Relaxed surfaces of TaNi2K3O6 (C2/m)

Miller indices refer to the conventional cell with roughly a = 5.4 Å, b = 9.3 Å, c = 6.4 Å, beta = 106.2°. A slab's termination, or an adsorbate's site, needn't be the most stable one. Unless it was free, the lattice is the bulk crystal's, which may come from another functional.

A (010) slab (9 K, 6 Ni, 18 O and 3 Ta atoms, net moment 12 μB), relaxed in r2SCAN+U:
36
Lattice="5.405 0 0 -1.7772 6.0357 0 0 0 28.2083" pbc="T T F"
K -0.889 3.018 7.369
O 1.021 1.02 7.998
O 2.607 5.016 7.998
Ni 2.703 0 8.246
Ta 0 0 9.332
K 1.814 3.018 9.322
O 3.797 1.228 9.352
O -0.169 4.808 9.352
O 0.891 1.016 10.886
O 2.736 5.02 10.886
K -0.889 3.018 11.034
Ni 2.703 0 11.064
K 1.814 3.018 12.43
Ni 0 0 12.525
O 3.553 1.083 12.634
O 0.075 4.952 12.634
Ta 2.703 0 14.104
O 1.018 1.093 14.104
K -0.889 3.018 14.104
O 2.61 4.943 14.104
O 3.553 1.083 15.574
O 0.075 4.952 15.574
Ni 0 0 15.683
K 1.814 3.018 15.778
Ni 2.703 0 17.144
K -0.889 3.018 17.174
O 0.891 1.016 17.322
O 2.736 5.02 17.322
Ta 0 0 18.877
O 3.797 1.228 18.857
K 1.814 3.018 18.887
O -0.169 4.808 18.857
Ni 2.703 0 19.962
O 1.021 1.02 20.21
O 2.607 5.016 20.21
K -0.889 3.018 20.839

A (131) slab (15 K, 10 Ni, 30 O and 5 Ta atoms, net moment 20 μB), relaxed in r2SCAN+U:
60
Lattice="7.6968 0 0 -3.8272 8.5463 0 0 0 25.4784" pbc="T T F"
K 1.769 0.79 7.514
K 0.749 3.725 7.672
K -0.661 6.561 7.677
O 6.817 1.495 7.897
O 4.353 7.063 7.864
O 5.706 4.067 7.977
O 4.409 0.379 8.214
O 3.251 3.03 8.193
Ni 3.877 5.179 8.245
Ni 2.604 7.954 8.235
Ta 5.071 2.254 8.372
O 1.84 5.956 8.405
O 5.128 2.264 10.244
K 0.077 1.709 10.323
O 3.704 5.137 10.282
K -2.522 7.4 10.28
O 2.501 7.871 10.282
Ni 4.396 0.209 10.44
Ta 1.839 5.951 10.379
Ni 3.091 3.128 10.452
O 1.209 4.057 10.54
K -1.339 4.605 10.474
O 0.018 6.751 10.552
O 2.519 1.12 10.722
O 1.896 5.969 12.413
O 4.363 0.32 12.585
O 3.173 3.028 12.581
Ta 2.528 1.127 12.739
K 5.811 2.534 12.734
Ni 1.251 3.987 12.736
K 4.462 5.4 12.739
Ni -0.023 6.813 12.742
K 3.114 8.266 12.744
O 0.693 1.933 12.893
O -1.945 7.772 12.897
O -0.668 4.831 13.065
O 2.537 1.133 14.757
O 1.21 4.048 14.926
O 0.019 6.742 14.938
Ni 0.659 2.045 15.039
K 2.567 6.195 15.004
Ni -1.863 7.672 15.027
Ta -0.611 4.849 15.1
K 4.978 0.544 15.155
O -1.273 2.928 15.196
K 3.751 3.4 15.198
O -2.476 5.663 15.197
O 3.797 8.536 15.234
O -0.612 4.844 17.073
Ta 3.854 8.545 17.106
Ni 6.321 2.846 17.243
Ni 5.048 5.621 17.233
O 0.646 1.875 17.265
O -2.023 7.769 17.286
O 3.219 6.732 17.501
O 5.935 0.759 17.581
O 4.572 3.737 17.615
K 1.889 4.239 17.801
K 0.479 7.074 17.806
K 3.287 1.463 17.964

A (110) slab (18 K, 12 Ni, 36 O and 6 Ta atoms, net moment 24 μB), relaxed in r2SCAN+U:
72
Lattice="7.6968 0 0 1.342 8.7551 0 0 0 29.1704" pbc="T T F"
K 3.937 4.748 6.79
O 4.838 3.124 8.323
O 1.518 7.524 8.475
K 7.726 5.531 8.72
K 3.252 1.155 8.78
Ni 6.474 2.291 8.884
O 5.03 5.927 8.883
O 0.593 1.543 8.988
Ni 3.166 6.656 9.012
O 2.726 4.766 9.285
O 5.843 0.661 9.794
Ta 4.544 4.289 9.975
Ta 9.033 8.727 9.993
O 6.434 3.68 10.322
O 3.245 8.004 10.427
K 1.312 3.252 10.734
K 5.831 7.552 10.719
O 3.911 2.811 11.137
O 8.444 7.198 11.234
Ni 5.812 1.921 11.621
O 4.457 5.414 11.652
Ni 2.613 6.434 11.714
O 7.722 1.049 11.762
K 2.613 0.815 12.253
K 7.113 5.171 12.267
O 5.118 0.421 12.897
O 1.947 4.83 12.874
Ni 3.892 3.917 13.052
Ni 8.416 8.311 13.075
O 5.82 3.036 13.427
O 2.667 7.437 13.486
K 0.724 2.66 13.75
K 5.255 7.052 13.754
O 3.335 2.281 14.301
O 7.85 6.655 14.333
Ta 5.169 1.512 14.585
Ta 1.992 5.89 14.585
O 3.83 5.124 14.838
O 7.003 0.744 14.869
K 1.917 0.365 15.42
K 6.425 4.728 15.416
O 1.317 4.343 15.684
O 5.86 8.744 15.744
Ni 3.264 3.469 16.095
Ni 7.788 7.863 16.118
O 5.22 2.604 16.274
O 2.036 6.95 16.296
K 7.726 2.21 16.918
K 4.568 6.609 16.903
O 2.617 1.976 17.409
Ni 4.526 1.104 17.549
Ni 1.371 5.346 17.457
O 7.223 6.366 17.518
O 3.236 4.582 17.937
O 6.428 0.214 18.033
K 2.672 8.528 18.436
K 5.85 4.228 18.451
O 0.739 3.776 18.743
O 5.246 8.1 18.849
Ta 2.647 3.053 19.177
Ta 7.136 7.491 19.196
O 4.495 2.364 19.377
O 1.258 7.014 19.885
O 2.049 1.482 20.182
Ni 0.817 5.123 20.158
Ni 3.864 0.733 20.287
O 6.651 5.853 20.287
K 7.086 1.87 20.391
K 3.954 6.249 20.45
O 2.465 4.256 20.696
O 6.843 8.656 20.848
K 7.743 7.032 22.381

A (10-1) slab (15 K, 10 Ni, 30 O and 5 Ta atoms, net moment 20 μB), relaxed in r2SCAN+U:
60
Lattice="7.0421 0 0 0 9.3714 0 0 0 25.4307" pbc="T T F"
K 2.077 1.571 7.644
K 2.054 4.686 7.6
K 2.077 7.8 7.644
O 4.301 0 7.897
O 4.329 3.284 7.911
O 4.329 6.088 7.911
Ni 5.538 1.521 8.231
O 6.98 3.235 8.205
O 6.98 6.137 8.205
Ni 5.538 7.851 8.231
O 0.04 0 8.388
Ta 5.62 4.686 8.367
O 5.553 4.686 10.234
O 5.71 1.501 10.266
K 3.396 3.019 10.332
K 3.396 6.352 10.332
O 5.71 7.87 10.266
Ta 0.045 0 10.362
K 3.527 0 10.373
Ni 0.053 3.082 10.422
Ni 0.053 6.289 10.422
O 1.38 1.469 10.534
O 1.38 7.903 10.534
O 1.421 4.686 10.693
O 7.012 0 12.399
O 0.042 3.206 12.549
O 0.042 6.165 12.549
Ni 1.392 1.538 12.715
K 4.913 1.631 12.715
Ta 1.392 4.686 12.715
K 4.913 4.686 12.715
K 4.913 7.741 12.715
Ni 1.392 7.833 12.715
O 2.742 3.206 12.882
O 2.742 6.165 12.882
O 2.814 0 13.032
O 1.363 4.686 14.738
O 1.404 1.469 14.897
O 1.404 7.903 14.897
Ni 2.732 3.082 15.008
Ni 2.732 6.289 15.008
Ta 2.74 0 15.069
K 6.3 0 15.058
K 6.43 3.019 15.099
K 6.43 6.352 15.099
O 4.117 1.501 15.165
O 4.274 4.686 15.197
O 4.117 7.87 15.165
O 2.745 0 17.043
Ta 4.206 4.686 17.064
Ni 4.288 1.521 17.2
O 2.846 3.235 17.226
O 2.846 6.137 17.226
Ni 4.288 7.851 17.2
O 5.526 0 17.534
O 5.497 3.284 17.52
O 5.497 6.088 17.52
K 0.707 1.571 17.786
K 0.73 4.686 17.83
K 0.707 7.8 17.786
